Relaxed point defects in BiNbO4 (Pnna)

Each is one defect in a periodic cell, named by the atoms that it adds and removes. Nearby atoms may have rearranged, and its site needn't be the most stable one. Unless it was free, the lattice is the bulk crystal's, which may come from another functional.

O in place of one Nb atom (Bi16Nb15O65, charge -2, atomic moments summing to 0.9 μB), loosely relaxed in r2SCAN:
96
Lattice="11.42 0 0 5.71 0 -10.031 0 11.7281 0" pbc="T T T"
O 12.122 2.193 -9.93
O 10.521 9.542 -9.866
O 16.227 9.479 -9.928
O 6.102 7.016 -9.659
O 6.366 1.765 -9.554
O 8.02 4.717 -9.603
O 13.749 4.708 -9.646
O 11.833 7.046 -9.623
Bi 15.627 5.865 -8.949
O 7.366 2.169 -8.779
Nb 13.424 2.906 -8.764
Bi 9.725 5.64 -8.844
Nb 6.575 8.738 -8.841
Nb 12.293 8.731 -8.833
Bi 15.767 0.01 -8.666
Bi 10.193 11.716 -8.695
O 7.977 1.084 -8.157
O 13.885 1.155 -7.95
O 12.002 10.621 -7.991
O 6.173 10.515 -7.925
O 15.126 3.656 -7.651
O 13.601 8.073 -7.663
O 7.918 8.162 -7.7
O 9.603 3.677 -7.649
O 5.013 8.07 -7.47
O 12.368 3.583 -7.356
O 10.762 8.236 -7.423
O 14.767 10.55 -7.16
O 9.049 10.676 -7.17
O 6.455 3.77 -7.095
O 5.215 1.113 -7.031
O 11.004 1.14 -7.041
Nb 4.923 2.966 -6.377
Bi 7.153 11.581 -6.377
Bi 12.942 11.692 -6.406
Nb 10.546 2.927 -6.28
Nb 3.721 8.771 -6.293
Nb 9.43 8.826 -6.273
Bi 6.907 5.744 -6.139
Bi 12.748 5.855 -6.111
O 8.976 7.099 -5.475
O 10.897 4.75 -5.401
O 3.227 7.049 -5.444
O 5.092 4.763 -5.275
O 7.601 9.528 -5.273
O 13.338 9.499 -5.237
O 9.22 2.291 -5.095
O 3.565 2.377 -4.988
O 6.361 2.188 -4.854
O 12.097 2.29 -4.857
O 4.807 9.512 -4.948
O 10.491 9.603 -4.908
O 8.017 4.741 -4.595
O 11.781 7.093 -4.634
O 13.644 4.809 -4.472
O 6.041 7.05 -4.536
Bi 9.892 5.954 -3.93
Nb 7.661 2.918 -3.771
Nb 13.488 2.908 -3.78
Bi 4.114 5.916 -3.812
Nb 6.57 8.773 -3.805
Nb 12.299 8.827 -3.791
Bi 4.384 0.059 -3.688
Bi 10.152 0.05 -3.586
O 2.483 1.125 -2.993
O 6.293 10.636 -3.043
O 8.254 1.226 -2.883
O 12.008 10.62 -2.934
O 7.922 8.134 -2.701
O 2.224 8.2 -2.682
O 3.728 3.719 -2.56
O 9.481 3.676 -2.632
O 10.726 8.19 -2.489
O 5.08 8.236 -2.411
O 6.649 3.664 -2.349
O 5.441 1.228 -2.244
O 12.391 3.471 -2.199
O 3.473 10.623 -2.094
O 9.104 10.595 -2.131
O 11.052 1.134 -1.937
Bi 7.216 0.004 -1.453
Bi 1.661 11.711 -1.371
Nb 10.559 2.952 -1.333
Nb 9.427 8.787 -1.263
Nb 4.814 2.871 -1.246
Nb 3.738 8.772 -1.21
Bi 1.403 5.696 -1.108
Bi 6.985 5.793 -1.119
O 3.303 7.035 -0.519
O 9.006 6.982 -0.531
O 3.608 1.87 -0.354
O 5.204 4.641 -0.307
O 10.957 4.633 -0.334
O 1.948 9.498 -0.191
O 7.671 9.451 -0.196
O 9.337 2.273 -0.033

O in place of one Nb atom (Bi16Nb15O65, charge -4, atomic moments summing to 0.9 μB), loosely relaxed in r2SCAN:
96
Lattice="11.42 0 0 5.71 0 -10.031 0 11.7281 0" pbc="T T T"
O 9.657 2.154 -9.902
O 7.937 9.476 -9.872
O 13.65 9.476 -9.93
O 15.22 2.279 -9.831
O 12.011 7.045 -9.676
O 6.224 7.052 -9.661
O 13.887 4.723 -9.572
O 8.176 4.794 -9.54
Bi 9.949 5.71 -8.899
Bi 15.826 5.919 -8.941
Nb 13.446 2.939 -8.811
Nb 12.302 8.795 -8.784
Bi 9.681 0.179 -8.706
Nb 6.612 8.813 -8.74
Bi 15.692 0.024 -8.537
O 13.744 1.113 -7.971
O 6.176 2.942 -8.03
O 11.832 10.545 -8.02
O 7.952 1.075 -7.939
O 6.122 10.508 -7.87
O 12.096 3.595 -7.66
O 6.075 4.243 -7.716
O 4.802 8.091 -7.71
O 10.532 8.116 -7.732
O 7.681 8.022 -7.38
O 13.377 8.057 -7.392
O 14.937 3.536 -7.339
O 10.862 1.169 -7.187
O 9.294 3.949 -7.185
O 14.638 10.506 -7.148
O 8.979 10.521 -7.044
O 5.06 0.956 -6.804
Bi 12.692 11.709 -6.49
Bi 7.099 0.098 -6.339
Nb 10.534 2.974 -6.3
Nb 3.729 8.791 -6.299
Nb 9.47 8.806 -6.338
Nb 4.925 2.976 -6.206
Bi 7.345 5.874 -6.063
Bi 12.948 5.851 -6.143
O 3.417 6.978 -5.457
O 9.19 6.957 -5.435
O 6.763 2.391 -5.294
O 11.163 4.636 -5.321
O 5.345 4.684 -5.275
O 12.389 2.214 -5.211
O 5.045 9.434 -5.154
O 10.791 9.433 -5.183
O 13.628 9.455 -4.951
O 9.492 2.174 -4.924
O 7.926 9.375 -4.895
O 3.838 2.281 -4.793
O 13.928 4.715 -4.593
O 6.262 6.996 -4.565
O 11.998 7.003 -4.605
O 8.234 4.766 -4.463
Nb 13.423 2.939 -3.821
Bi 10.159 5.816 -3.842
Bi 4.345 5.87 -3.844
Nb 12.309 8.821 -3.763
Nb 7.814 2.955 -3.698
Nb 6.595 8.787 -3.736
Bi 9.855 11.688 -3.733
Bi 4.167 0.005 -3.644
O 11.806 10.601 -3.098
O 7.968 1.073 -3.006
O 6.108 10.561 -2.985
O 2.328 1.155 -2.934
O 12.13 3.631 -2.665
O 4.795 8.135 -2.703
O 10.519 8.158 -2.68
O 6.434 3.574 -2.609
O 9.326 3.489 -2.501
O 3.527 3.642 -2.39
O 1.955 8.185 -2.368
O 7.654 8.104 -2.33
O 5.212 1.142 -2.163
O 10.795 1.077 -2.232
O 3.27 10.593 -2.059
O 8.947 10.551 -2.108
Bi 1.241 0.061 -1.424
Bi 7.019 11.714 -1.412
Nb 3.757 8.823 -1.265
Nb 9.462 8.839 -1.26
Nb 4.845 2.939 -1.246
Nb 10.732 2.869 -1.148
Bi 1.577 5.784 -1.071
Bi 7.23 5.88 -1.111
O 0.833 2.049 -0.465
O 11.008 4.732 -0.485
O 9.131 7.018 -0.466
O 3.439 7.052 -0.457
O 5.344 4.691 -0.44
O 6.714 2.244 -0.2
O 5.12 9.492 -0.191
O 10.783 9.528 -0.119

O in place of one Bi atom (Bi15Nb16O65, charge +1), loosely relaxed in r2SCAN:
96
Lattice="11.42 0 0 5.71 0 -10.031 0 11.7281 0" pbc="T T T"
O 9.344 2.222 -9.971
O 13.487 9.495 -10.028
O 16.368 9.511 -9.958
O 7.764 9.578 -10.006
O 15.092 2.2 -9.935
O 10.599 9.627 -9.942
O 6.212 7.016 -9.671
O 11.865 7.061 -9.687
O 13.81 4.728 -9.626
O 8.067 4.752 -9.647
Nb 7.723 3.071 -8.867
Bi 15.65 5.771 -8.913
Bi 10.073 6.003 -8.912
Nb 13.378 2.977 -8.751
Nb 6.595 8.686 -8.843
Bi 15.518 0.127 -8.658
Nb 12.336 8.762 -8.741
Bi 10.143 11.539 -8.629
O 7.754 0.627 -8.432
O 13.737 1.168 -7.903
O 11.955 10.559 -7.897
O 6.301 10.769 -7.828
O 10.671 8.024 -7.575
O 9.245 3.284 -7.503
O 6.52 3.586 -7.518
O 12.145 3.613 -7.508
O 15.02 3.721 -7.54
O 7.78 8.075 -7.519
O 13.546 8.083 -7.511
O 5.01 8.316 -7.519
O 7.059 0.077 -7.442
O 5.063 1.279 -7.211
O 9.179 10.454 -7.168
O 10.957 1.062 -7.007
O 14.737 10.626 -7.028
Bi 12.851 0.001 -6.285
Nb 4.843 2.932 -6.283
Nb 9.443 8.804 -6.276
Nb 10.554 2.861 -6.203
Nb 3.756 8.85 -6.214
Bi 7.151 5.878 -6.118
Bi 12.856 5.866 -6.101
O 10.94 4.68 -5.456
O 5.248 4.757 -5.465
O 3.347 7.034 -5.454
O 9.055 6.957 -5.472
O 12.246 2.227 -5.049
O 3.64 2.271 -4.99
O 6.433 2.279 -5.002
O 7.866 9.412 -4.987
O 10.674 9.43 -5
O 13.476 9.469 -5.029
O 4.886 9.458 -4.86
O 9.423 2.265 -4.832
O 8.096 4.682 -4.587
O 13.82 4.721 -4.571
O 6.198 7.037 -4.571
O 11.911 6.987 -4.542
Bi 9.982 5.84 -3.915
Bi 4.308 5.868 -3.918
Nb 7.647 2.909 -3.772
Nb 6.636 8.82 -3.754
Bi 4.369 0.017 -3.653
Nb 13.423 2.932 -3.74
Nb 12.272 8.805 -3.743
Bi 9.9 0.002 -3.646
O 11.86 10.58 -2.96
O 2.417 1.165 -2.941
O 8.096 1.165 -2.874
O 6.188 10.58 -2.895
O 3.634 3.633 -2.494
O 6.488 3.637 -2.458
O 12.2 3.624 -2.469
O 10.64 8.103 -2.491
O 9.311 3.671 -2.424
O 2.061 8.124 -2.418
O 4.957 8.099 -2.418
O 7.768 8.098 -2.421
O 5.254 1.168 -2.062
O 10.93 1.174 -2.133
O 3.327 10.569 -2.14
O 9.019 10.568 -2.053
Bi 1.415 0.012 -1.422
Bi 7.127 0.004 -1.358
Nb 10.535 2.916 -1.261
Nb 3.72 8.842 -1.27
Nb 4.846 2.95 -1.223
Bi 1.435 5.894 -1.217
Bi 7.155 5.87 -1.187
Nb 9.453 8.804 -1.209
O 5.256 4.739 -0.417
O 11.003 4.69 -0.383
O 9.025 7.015 -0.403
O 3.283 7.07 -0.367
O 0.825 2.19 -0.026
O 6.525 2.265 -0.027

O in place of one Bi atom (Bi15Nb16O65, charge -1), loosely relaxed in r2SCAN:
96
Lattice="11.42 0 0 5.71 0 -10.031 0 11.7281 0" pbc="T T T"
O 9.356 2.234 -9.968
O 15.052 2.245 -9.962
O 12.205 2.251 -10.022
O 10.607 9.489 -9.952
O 16.304 9.495 -9.948
O 8.057 4.677 -9.595
O 13.787 4.726 -9.615
O 6.189 7.047 -9.596
O 11.875 6.996 -9.626
Bi 15.612 5.786 -8.878
Bi 10.052 5.935 -8.885
Nb 7.674 2.932 -8.824
Nb 6.598 8.784 -8.822
Bi 15.551 0.054 -8.692
Nb 13.372 2.954 -8.719
Nb 12.315 8.758 -8.723
Bi 10.161 11.676 -8.708
O 8.007 0.773 -8.363
O 6.269 10.929 -8.319
O 13.695 1.193 -7.878
O 12.024 10.54 -7.907
O 9.268 3.397 -7.493
O 6.524 3.54 -7.475
O 12.132 3.642 -7.486
O 14.996 3.761 -7.535
O 10.726 7.977 -7.516
O 13.6 8.086 -7.547
O 7.792 8.167 -7.526
O 5.032 8.342 -7.47
O 7.146 11.725 -7.498
O 4.96 1.311 -7.263
O 9.34 10.414 -7.271
O 10.925 1.085 -7.009
O 14.771 10.641 -7.006
Nb 4.813 2.89 -6.293
Nb 9.457 8.837 -6.292
Bi 12.846 11.717 -6.298
Nb 10.533 2.873 -6.218
Bi 7.128 5.856 -6.159
Nb 3.741 8.85 -6.211
Bi 12.825 5.853 -6.094
O 5.212 4.788 -5.532
O 9.048 6.937 -5.541
O 10.939 4.679 -5.415
O 3.314 7.043 -5.437
O 12.213 2.22 -5.006
O 3.604 2.269 -4.982
O 6.377 2.332 -4.964
O 7.857 9.399 -5.013
O 10.637 9.463 -4.957
O 13.445 9.481 -5.045
O 9.379 2.264 -4.859
O 4.861 9.469 -4.832
O 8.05 4.69 -4.602
O 13.792 4.721 -4.56
O 6.186 7.044 -4.625
O 11.87 7.003 -4.561
Bi 4.302 5.862 -3.945
Bi 9.939 5.878 -3.936
Nb 7.654 2.909 -3.767
Nb 6.624 8.803 -3.778
Nb 13.411 2.922 -3.729
Nb 12.274 8.79 -3.73
Bi 4.351 11.722 -3.632
Bi 9.939 11.725 -3.637
O 2.409 1.154 -2.907
O 8.091 1.152 -2.887
O 6.19 10.561 -2.886
O 11.877 10.573 -2.918
O 3.649 3.618 -2.507
O 9.323 3.681 -2.475
O 4.961 8.047 -2.46
O 2.085 8.083 -2.48
O 7.779 8.066 -2.473
O 10.644 8.108 -2.482
O 6.522 3.625 -2.413
O 12.206 3.625 -2.444
O 5.261 1.149 -2.055
O 10.917 1.156 -2.091
O 3.351 10.561 -2.105
O 9.015 10.556 -2.079
Bi 1.431 11.718 -1.372
Bi 7.147 11.71 -1.364
Nb 10.516 2.926 -1.257
Nb 3.749 8.79 -1.257
Nb 4.85 2.937 -1.23
Bi 7.126 5.858 -1.159
Nb 9.418 8.778 -1.217
Bi 1.409 5.86 -1.104
O 5.237 4.717 -0.407
O 10.952 4.701 -0.356
O 3.297 7.021 -0.363
O 9.015 6.999 -0.417
O 2.044 9.495 -0.091
O 7.728 9.454 -0.058
O 0.764 2.231 -0.048

O in place of one Bi atom (Bi15Nb16O65, charge -3), loosely relaxed in r2SCAN:
96
Lattice="11.42 0 0 5.71 0 -10.031 0 11.7281 0" pbc="T T T"
O 12.175 2.227 -10.004
O 15.041 2.237 -9.976
O 16.297 9.391 -10.024
O 6.473 2.247 -9.931
O 10.567 9.448 -9.941
O 11.877 7.01 -9.655
O 8.042 4.716 -9.571
O 13.75 4.702 -9.571
O 6.117 7.017 -9.561
Bi 9.911 5.848 -8.899
Bi 15.681 5.879 -8.866
Nb 12.308 8.707 -8.775
Nb 13.396 2.907 -8.737
Nb 6.581 8.876 -8.719
Bi 10.139 11.579 -8.747
Nb 7.703 2.909 -8.632
Bi 15.82 11.695 -8.581
O 8.142 0.935 -8.22
O 6.123 10.506 -7.968
O 11.995 10.551 -7.976
O 13.812 1.141 -7.916
O 9.429 3.858 -7.628
O 13.612 8.061 -7.606
O 14.989 3.698 -7.507
O 6.449 3.759 -7.469
O 7.832 8.039 -7.539
O 10.783 8.038 -7.454
O 12.171 3.533 -7.437
O 4.974 8.069 -7.438
O 9.216 10.388 -7.321
O 5.207 1.3 -7.197
O 10.94 1.077 -7.108
O 8.303 1.73 -6.987
O 14.785 10.579 -7.035
Nb 10.415 2.81 -6.351
Bi 12.886 11.687 -6.393
Nb 4.817 2.904 -6.295
Nb 9.427 8.807 -6.324
Bi 7.084 5.877 -6.154
Nb 3.726 8.764 -6.223
Bi 12.761 5.757 -6.149
O 10.929 4.636 -5.456
O 5.169 4.767 -5.456
O 9.045 6.933 -5.518
O 3.243 7.012 -5.415
O 3.558 2.194 -5.05
O 13.382 9.451 -5.133
O 12.122 2.209 -5.015
O 7.807 9.354 -5.028
O 10.571 9.521 -4.964
O 6.34 2.374 -4.867
O 4.829 9.439 -4.857
O 9.401 2.364 -4.835
O 8.034 4.704 -4.583
O 13.751 4.676 -4.6
O 6.126 7.018 -4.579
O 11.851 6.98 -4.623
Bi 9.95 5.808 -3.957
Bi 4.223 5.832 -3.902
Nb 13.371 2.872 -3.791
Nb 6.586 8.781 -3.777
Nb 12.221 8.763 -3.801
Nb 7.676 2.921 -3.736
Bi 9.984 0.007 -3.645
Bi 4.358 11.719 -3.638
O 2.408 1.122 -2.941
O 8.115 1.148 -2.895
O 6.191 10.557 -2.891
O 11.888 10.571 -2.939
O 3.715 3.588 -2.632
O 10.594 8.093 -2.57
O 7.738 8.036 -2.478
O 4.917 8.076 -2.465
O 2.05 8.152 -2.539
O 12.256 3.559 -2.422
O 9.374 3.662 -2.442
O 6.588 3.647 -2.347
O 5.271 1.135 -2.062
O 10.946 1.125 -2.05
O 9.02 10.545 -2.134
O 3.353 10.576 -2.099
Bi 1.448 11.686 -1.398
Bi 7.18 11.697 -1.369
Nb 4.84 2.938 -1.263
Nb 3.689 8.77 -1.254
Nb 9.392 8.751 -1.261
Nb 10.562 2.907 -1.201
Bi 7.126 5.803 -1.138
Bi 1.34 5.852 -1.05
O 5.197 4.729 -0.419
O 3.229 7.018 -0.439
O 9.021 6.974 -0.431
O 10.932 4.688 -0.343
O 2.014 9.521 -0.078
O 7.717 9.461 -0.101
O 3.607 2.369 -0.005

O in place of one Bi atom (Bi15Nb16O65, charge -2, atomic moments summing to 0.9 μB), loosely relaxed in r2SCAN:
96
Lattice="11.42 0 0 5.71 0 -10.031 0 11.7281 0" pbc="T T T"
O 6.46 2.25 -10.024
O 15.037 2.254 -10.007
O 16.313 9.42 -10.027
O 10.606 9.495 -9.94
O 13.779 4.693 -9.624
O 6.132 7.029 -9.573
O 11.869 6.983 -9.64
O 8.057 4.714 -9.543
Bi 10.007 5.86 -8.897
Bi 15.714 5.857 -8.889
Nb 13.391 2.926 -8.76
Nb 12.313 8.707 -8.757
Nb 7.615 2.964 -8.721
Nb 6.578 8.901 -8.705
Bi 10.207 11.525 -8.699
Bi 15.759 11.67 -8.613
O 8.052 0.921 -8.333
O 6.092 10.542 -7.965
O 13.75 1.157 -7.921
O 11.985 10.522 -7.907
O 6.356 3.812 -7.576
O 9.288 3.448 -7.516
O 12.12 3.602 -7.535
O 14.92 3.709 -7.481
O 10.687 8.012 -7.537
O 4.934 8.078 -7.476
O 7.776 8.075 -7.476
O 13.544 8.052 -7.516
O 5.145 1.337 -7.278
O 9.186 10.437 -7.265
O 7.625 1.34 -7.128
O 10.935 1.061 -7.032
O 14.769 10.578 -7.029
Bi 12.883 0.026 -6.338
Nb 4.789 2.914 -6.31
Nb 9.421 8.81 -6.316
Nb 10.562 2.858 -6.25
Bi 7.097 5.882 -6.16
Nb 3.735 8.779 -6.219
Bi 12.849 5.825 -6.132
O 5.197 4.757 -5.456
O 9.055 6.944 -5.505
O 10.962 4.661 -5.44
O 3.28 7.012 -5.392
O 12.238 2.21 -5.052
O 3.606 2.161 -5.038
O 6.399 2.351 -4.987
O 7.85 9.389 -4.98
O 10.634 9.454 -4.996
O 13.454 9.458 -5.036
O 9.408 2.257 -4.885
O 4.879 9.423 -4.877
O 8.084 4.681 -4.638
O 13.802 4.682 -4.598
O 6.169 7.01 -4.56
O 11.893 6.977 -4.588
Bi 4.273 5.816 -3.883
Bi 9.963 5.835 -3.937
Nb 7.671 2.92 -3.792
Nb 6.602 8.791 -3.766
Nb 12.252 8.772 -3.764
Nb 13.433 2.902 -3.746
Bi 9.934 11.726 -3.653
Bi 4.347 11.71 -3.644
O 2.414 1.123 -2.93
O 8.102 1.144 -2.909
O 6.177 10.553 -2.885
O 11.865 10.555 -2.926
O 3.724 3.583 -2.645
O 10.59 8.076 -2.56
O 12.24 3.57 -2.466
O 9.362 3.661 -2.516
O 6.568 3.64 -2.433
O 2.033 8.114 -2.443
O 4.904 8.082 -2.45
O 7.725 8.052 -2.433
O 5.272 1.135 -2.092
O 10.931 1.143 -2.109
O 8.998 10.545 -2.105
O 3.336 10.567 -2.094
Bi 1.424 11.7 -1.408
Bi 7.161 11.72 -1.375
Nb 4.85 2.92 -1.255
Nb 10.528 2.919 -1.258
Nb 9.405 8.755 -1.26
Bi 7.141 5.814 -1.163
Nb 3.694 8.792 -1.236
Bi 1.393 5.907 -1.047
O 5.204 4.732 -0.464
O 10.944 4.709 -0.42
O 9.013 6.99 -0.408
O 3.284 7.038 -0.33
O 6.469 2.233 -0.022
O 3.582 2.346 -0.048
O 7.743 9.45 -0.033
O 2.045 9.535 -0.028

Nb in place of one O atom (Bi16Nb17O63, charge +1), loosely relaxed in r2SCAN:
96
Lattice="11.42 0 0 5.71 0 -10.031 0 11.7281 0" pbc="T T T"
O 9.351 2.159 -9.965
O 6.42 2.191 -9.875
O 12.17 2.221 -9.948
O 15.063 2.214 -9.909
O 6.042 7.119 -9.734
O 13.751 4.689 -9.639
O 11.816 7.039 -9.639
O 7.946 4.814 -9.497
Nb 7.874 2.933 -8.989
Bi 15.616 5.904 -8.876
Bi 9.967 5.951 -8.861
Nb 6.543 8.844 -8.855
Nb 13.442 2.926 -8.774
Nb 12.273 8.78 -8.787
Bi 15.684 0.052 -8.667
Bi 10.109 11.657 -8.617
O 6.226 10.685 -8.08
O 11.934 10.621 -7.995
O 13.852 1.215 -7.822
O 7.801 8.193 -7.664
O 9.55 3.658 -7.595
O 15.154 3.717 -7.566
O 13.487 8.116 -7.553
O 10.596 8.212 -7.634
O 4.885 8.276 -7.635
O 8.01 1.56 -7.497
O 12.34 3.645 -7.385
O 10.988 1.139 -7.062
O 5.234 1.191 -7.11
O 14.727 10.602 -7.118
O 8.986 10.679 -7.11
Bi 6.611 5.652 -6.848
Bi 7.082 11.599 -6.359
Bi 12.887 11.701 -6.359
Nb 3.718 8.826 -6.284
Nb 9.394 8.788 -6.262
Nb 4.775 2.878 -6.226
Nb 10.811 2.913 -6.197
Nb 8.011 3.284 -6.212
Bi 12.876 5.826 -6.097
O 3.339 7.016 -5.48
O 9.076 7.064 -5.517
O 5.209 4.657 -5.398
O 10.99 4.709 -5.365
O 7.722 9.5 -5.156
O 6.545 2.296 -5.069
O 13.458 9.488 -5.087
O 12.271 2.192 -4.961
O 4.898 9.542 -5.014
O 10.608 9.529 -5.021
O 3.635 2.231 -4.909
O 9.428 2.259 -4.893
O 6.112 7.026 -4.711
O 8.215 4.561 -4.562
O 11.852 7.046 -4.642
O 13.792 4.708 -4.515
Bi 9.92 5.961 -3.952
Bi 4.336 5.927 -3.92
Nb 6.572 8.674 -3.862
Nb 12.295 8.774 -3.788
Nb 13.445 2.931 -3.638
Bi 4.316 11.699 -3.616
Bi 10.028 11.695 -3.62
Nb 7.828 2.892 -3.521
O 6.152 10.508 -2.957
O 2.401 1.14 -2.875
O 8.099 1.07 -2.904
O 11.876 10.548 -2.924
O 2.089 8.042 -2.553
O 7.813 8.016 -2.622
O 10.654 8.08 -2.557
O 4.942 8.089 -2.525
O 3.611 3.592 -2.423
O 6.442 3.631 -2.429
O 12.189 3.57 -2.376
O 9.264 3.618 -2.31
O 3.277 10.514 -2.176
O 8.968 10.482 -2.203
O 5.241 1.123 -2.035
O 10.917 1.13 -2.004
Bi 7.128 11.532 -1.393
Bi 1.436 11.636 -1.376
Nb 4.933 2.934 -1.257
Nb 3.723 8.787 -1.275
Nb 9.433 8.76 -1.29
Nb 10.586 2.911 -1.148
Bi 1.355 5.936 -1.136
Bi 7.095 5.88 -1.125
O 8.951 7.018 -0.5
O 3.268 7.03 -0.416
O 5.176 4.681 -0.329
O 10.946 4.697 -0.321
O 1.988 9.498 -0.185
O 7.689 9.441 -0.138
O 10.566 9.601 -0.051
O 4.874 9.588 -0.007

Nb in place of one O atom (Bi16Nb17O63, charge +3), loosely relaxed in r2SCAN:
96
Lattice="11.42 0 0 5.71 0 -10.031 0 11.7281 0" pbc="T T T"
O 10.663 9.492 -10.016
O 13.571 9.532 -10.017
O 15.259 2.257 -9.912
O 9.573 2.355 -9.912
O 8.126 4.659 -9.746
O 13.875 4.723 -9.693
O 11.93 7.047 -9.7
O 6.213 6.96 -9.629
O 7.717 9.808 -9.648
Bi 10.57 0.177 -9.238
Bi 15.699 5.75 -8.953
Bi 10.143 5.974 -8.971
O 7.387 1.249 -8.893
Nb 13.4 2.967 -8.853
Nb 12.343 8.807 -8.788
Bi 15.571 0.025 -8.681
Nb 6.323 8.636 -8.66
Nb 7.911 3.139 -8.624
Nb 7.95 11.212 -8.27
O 13.689 1.139 -8.052
O 11.871 10.495 -7.904
O 6.005 10.552 -7.82
O 12.078 3.645 -7.724
O 6.36 3.671 -7.713
O 10.609 7.991 -7.603
O 4.817 8.092 -7.574
O 14.901 3.705 -7.501
O 13.457 8.064 -7.475
O 9.197 3.551 -7.368
O 7.693 8.191 -7.422
O 10.923 1.19 -7.23
O 5.055 1.216 -7.148
O 9.221 10.576 -7.064
O 14.686 10.608 -7.057
Bi 12.795 11.706 -6.426
Nb 4.762 3.006 -6.32
Nb 9.472 8.752 -6.292
Nb 10.728 2.838 -6.201
Bi 12.915 5.855 -6.179
Nb 3.597 8.832 -6.16
Bi 7.13 5.928 -6.147
Bi 6.489 0.041 -5.856
O 11 4.74 -5.569
O 5.258 4.746 -5.495
O 3.339 7.021 -5.395
O 9.012 7.047 -5.41
O 6.57 2.303 -5.315
O 12.315 2.272 -5.142
O 4.923 9.401 -4.993
O 10.644 9.444 -5.02
O 13.475 9.472 -5.006
O 7.793 9.563 -4.962
O 3.723 2.281 -4.916
O 9.502 2.33 -4.89
O 8.158 4.709 -4.707
O 13.796 4.717 -4.569
O 11.939 7.005 -4.633
O 6.205 7.014 -4.549
Bi 10.047 5.843 -3.988
Nb 7.642 2.973 -3.901
Bi 4.339 5.857 -3.881
Nb 13.461 2.965 -3.718
Nb 6.598 8.819 -3.738
Nb 12.222 8.752 -3.722
Bi 9.918 11.711 -3.747
Bi 4.188 11.715 -3.59
O 7.994 1.149 -3.174
O 11.828 10.592 -3.039
O 2.32 1.169 -2.907
O 6.34 3.702 -2.769
O 6.045 10.498 -2.817
O 10.583 8.065 -2.621
O 12.128 3.522 -2.479
O 3.533 3.657 -2.475
O 4.855 8.039 -2.52
O 9.078 3.73 -2.447
O 7.725 8.09 -2.412
O 1.957 8.205 -2.331
O 5.222 1.2 -2.161
O 9.03 10.534 -2.196
O 10.825 1.206 -2.143
O 3.225 10.581 -1.949
Bi 7.144 0.064 -1.462
Bi 1.296 11.667 -1.468
Nb 10.384 2.986 -1.413
Nb 4.9 3.025 -1.319
Nb 3.747 8.797 -1.253
Nb 9.43 8.811 -1.289
Bi 1.438 5.868 -1.178
Bi 7.232 5.915 -1.235
O 5.29 4.814 -0.58
O 11.044 4.609 -0.444
O 9.089 7.017 -0.444
O 6.697 2.399 -0.318
O 3.243 7.108 -0.319
O 10.73 9.461 -0.089

Nb in place of one O atom (Bi16Nb17O63, charge +5), loosely relaxed in r2SCAN:
96
Lattice="11.42 0 0 5.71 0 -10.031 0 11.7281 0" pbc="T T T"
O 9.368 2.11 -9.991
O 6.474 2.214 -10.016
O 12.169 2.222 -10.011
O 15.043 2.223 -9.985
O 16.201 9.427 -9.904
O 10.567 9.583 -9.931
O 13.787 4.684 -9.627
O 6.082 7.006 -9.599
O 11.819 7.069 -9.641
O 7.985 4.725 -9.452
Nb 7.94 2.832 -9.032
Bi 15.596 5.819 -8.881
Bi 9.989 5.954 -8.889
Nb 6.496 8.778 -8.869
Nb 13.422 2.89 -8.809
Nb 12.35 8.762 -8.757
Bi 15.617 11.633 -8.777
Bi 10.141 11.653 -8.582
O 6.166 10.616 -8.096
O 13.803 1.146 -7.929
O 11.904 10.558 -7.9
O 13.586 8.018 -7.58
O 7.807 8.173 -7.607
O 7.854 1.488 -7.518
O 9.442 3.575 -7.512
O 12.267 3.648 -7.47
O 15.03 3.688 -7.48
O 10.655 8.16 -7.532
O 5.088 8.047 -7.379
O 14.71 10.503 -7.196
O 5.05 1.052 -7.118
O 8.957 10.648 -7.085
O 10.978 1.107 -6.994
O 6.249 4.012 -6.967
Nb 4.759 2.739 -6.356
Bi 12.915 11.696 -6.357
Bi 6.975 6.42 -6.257
Nb 3.75 8.818 -6.272
Nb 9.457 8.868 -6.289
Bi 6.989 11.478 -6.348
Nb 10.878 2.927 -6.219
Nb 7.882 3.153 -6.18
Bi 12.87 5.875 -6.117
O 8.939 7.094 -5.505
O 10.954 4.744 -5.417
O 3.289 7.079 -5.397
O 6.49 2.16 -5.068
O 7.645 9.418 -5.134
O 13.423 9.489 -5.117
O 12.356 2.28 -5.03
O 4.881 9.567 -4.978
O 9.431 2.356 -4.947
O 7.995 4.716 -4.86
O 10.57 9.536 -4.94
O 3.76 2.45 -4.815
O 11.763 7.1 -4.696
O 13.758 4.827 -4.462
O 5.991 7.013 -4.478
Bi 9.94 5.959 -3.978
Nb 12.319 8.778 -3.784
Nb 6.54 8.824 -3.701
Bi 4.268 0.059 -3.593
Nb 7.843 2.907 -3.588
Nb 13.465 3.045 -3.649
Bi 10.034 11.635 -3.617
Bi 3.939 6.368 -3.508
O 8.069 1.131 -2.908
O 2.401 1.194 -2.909
O 11.89 10.534 -2.923
O 6.174 10.58 -2.904
O 2.25 7.866 -2.752
O 6.418 3.655 -2.502
O 9.273 3.706 -2.451
O 7.805 8.082 -2.533
O 10.713 8.077 -2.475
O 4.902 8.178 -2.48
O 12.142 3.633 -2.437
O 3.515 3.697 -2.308
O 10.94 1.148 -2.073
O 3.281 10.54 -2.133
O 9.03 10.536 -2.089
O 5.238 1.16 -2.037
Bi 1.43 0.012 -1.41
Nb 4.956 3.001 -1.331
Nb 9.418 8.732 -1.285
Bi 7.134 11.672 -1.344
Nb 10.557 2.903 -1.222
Bi 7.113 5.873 -1.112
Nb 3.684 8.87 -1.143
Bi 1.326 5.795 -1.05
O 3.297 7.005 -0.46
O 8.969 6.991 -0.438
O 10.93 4.642 -0.318
O 5.23 4.68 -0.309
O 1.932 9.403 -0.215
O 7.711 9.502 -0.074
